Relaxed structures: GaAs0.5Sb0.5/In0.25Al0.75As on In0.06Ga0.94As(001)

Each layer is strained to the substrate's lattice, and an alloy is one quasirandom cell.

Bulk GaAs0.5Sb0.5, strained in its (001) plane (8 As, 16 Ga and 8 Sb atoms), relaxed in r2SCAN+rVV10:
32
Lattice="8.0285 0 0 0 8.0285 0 0 0 12.1046" pbc="T T T"
Ga 7.923 3.908 0.752
Ga 8.022 0.082 0.861
Ga 4.137 4.017 0.866
Ga 4.01 0.005 0.972
As 1.968 0.04 2.327
As 6.051 0.027 2.323
Sb 1.98 3.996 2.308
As 6.068 3.98 2.327
Ga 6.111 6.023 3.689
Ga 6.032 1.998 3.785
Ga 1.898 6.13 3.785
Ga 2.005 1.92 3.873
As 4.047 1.961 5.237
As 8.004 1.978 5.243
As 7.987 6.061 5.239
Sb 4.035 6.047 5.256
Ga 8.023 4.019 6.594
Ga 7.947 0.007 6.705
Ga 4.011 3.891 6.698
Ga 4.121 0.105 6.811
Sb 1.986 0.036 8.288
As 6.068 0.052 8.259
Sb 1.968 3.968 8.271
Sb 6.051 3.987 8.267
Ga 6.023 6.141 9.71
Ga 6.117 1.91 9.835
Ga 2.018 6.01 9.836
Ga 1.887 2.005 9.961
Sb 4.041 1.976 11.404
As 7.976 1.96 11.411
Sb 7.992 6.044 11.383
Sb 4.061 6.06 11.4

Bulk In0.25Al0.75As, strained in its (001) plane (12 Al, 16 As and 4 In atoms), relaxed in r2SCAN+rVV10:
32
Lattice="8.0285 0 0 0 8.0285 0 0 0 11.7093" pbc="T T T"
Al 4.062 4.032 0.707
Al 7.978 4.036 0.704
Al 4.07 8.009 0.708
In 7.972 8.006 0.706
As 2.003 4.016 2.015
As 2.104 -0.001 2.106
As 6.021 4.027 2.219
As 5.921 8.021 2.31
In 2.019 2.031 3.686
Al 6.007 2.026 3.69
In 2.02 5.998 3.688
Al 6.008 6.006 3.684
As 4.11 2.016 5.231
As 7.932 2.009 5.21
As 4.123 6.011 5.211
As 7.921 6.02 5.19
Al 4.054 4.026 6.611
Al 7.981 4.027 6.61
Al 4.057 8.015 6.615
Al 7.985 8.016 6.612
As 2.014 4.11 7.943
As 2.008 7.933 7.965
As 6.021 0.001 8.094
As 6.006 4.013 8.073
In 2.031 2.019 9.491
Al 6.003 2.02 9.492
Al 2.028 6.008 9.483
Al 6.007 6.008 9.491
As 8.022 5.923 10.861
As 4.129 2.004 11.042
As 7.922 2.105 10.952
As 4.03 6.021 10.951

A superlattice of the two layers (17 Al, 38 As, 24 Ga, 7 In and 10 Sb atoms), relaxed in r2SCAN:
96
Lattice="8.0285 0 0 0 8.0285 0 0 0 35.7376" pbc="T T T"
Ga 7.923 3.982 0.79
Ga 4.044 0.005 0.893
Ga 7.99 0.026 0.85
Ga 4.128 4.014 0.868
As 1.986 0.026 2.267
As 6.036 0.016 2.328
Sb 1.986 4 2.324
As 6.053 3.994 2.345
Ga 6.086 6.025 3.711
Ga 2.004 1.897 3.85
Ga 6.032 1.997 3.781
Ga 1.916 6.144 3.778
As 4.042 1.953 5.236
As 8.009 1.97 5.238
As 7.994 6.064 5.229
Sb 4.025 6.05 5.287
Ga 0 4.019 6.594
Ga 7.956 0.003 6.707
Ga 4.007 3.881 6.712
Ga 4.122 0.11 6.831
Sb 1.984 0.038 8.303
As 6.078 0.051 8.268
Sb 1.965 3.966 8.289
Sb 6.056 3.984 8.278
Ga 6.027 6.144 9.728
Ga 6.125 1.902 9.853
Ga 2.015 6.014 9.854
Ga 1.884 2.003 9.98
Sb 4.042 1.961 11.419
As 7.98 1.951 11.439
Sb 7.994 6.047 11.415
Sb 4.061 6.077 11.417
Ga 7.922 3.901 12.881
Ga 0.004 0.082 13.018
Ga 4.143 4.017 12.957
Ga 4.003 0.007 13.127
Sb 2.001 3.988 14.408
As 6.05 3.974 14.436
As 1.969 0.041 14.519
As 6.054 0.03 14.476
Ga 6.104 6.004 15.813
Ga 6.015 2.014 15.929
Ga 1.909 6.083 15.932
Ga 2.031 1.963 16.04
As 4.064 1.993 17.447
As 7.996 2.089 17.359
As 7.978 5.936 17.357
Sb 4.053 6.033 17.406
In 7.956 0.002 18.893
Al 4.054 3.921 18.95
Al 7.983 4.006 18.865
Al 4.084 0.09 18.977
As 1.981 3.995 20.23
As 2.082 0.018 20.323
As 6.041 3.99 20.424
As 5.945 0.026 20.553
In 1.992 2.03 21.932
In 2.021 5.998 21.891
Al 6.009 5.998 21.881
Al 6.026 2.035 21.95
As 4.126 6.009 23.42
As 7.919 6.019 23.403
As 4.103 2.021 23.461
As 7.931 2.013 23.48
Al 4.053 4.032 24.842
Al 4.057 8.012 24.84
Al 7.981 4.041 24.854
Al 7.983 8.005 24.851
As 2.016 4.117 26.182
As 2.01 7.931 26.202
As 6.016 -0.001 26.33
As 6.003 4.019 26.312
In 2.029 2.022 27.732
Al 6.002 2.022 27.732
Al 2.027 6.009 27.725
Al 6.005 6.011 27.734
As 8.021 5.926 29.107
As 7.918 2.107 29.202
As 4.027 6.021 29.19
As 4.128 2.008 29.289
Al 4.06 4.04 30.665
Al 7.972 4.041 30.667
Al 4.06 8.005 30.658
In 7.979 8.006 30.67
As 2.003 4.027 31.975
As 2.11 8.021 32.079
As 6.013 4.042 32.192
As 5.911 8.008 32.255
In 2.04 2.041 33.646
Al 5.991 2.012 33.623
In 2.023 5.992 33.676
Al 6.003 6.023 33.674
As 7.92 1.99 35.113
As 4.127 2.015 35.2
As 4.119 6.019 35.218
As 7.923 6.032 35.177
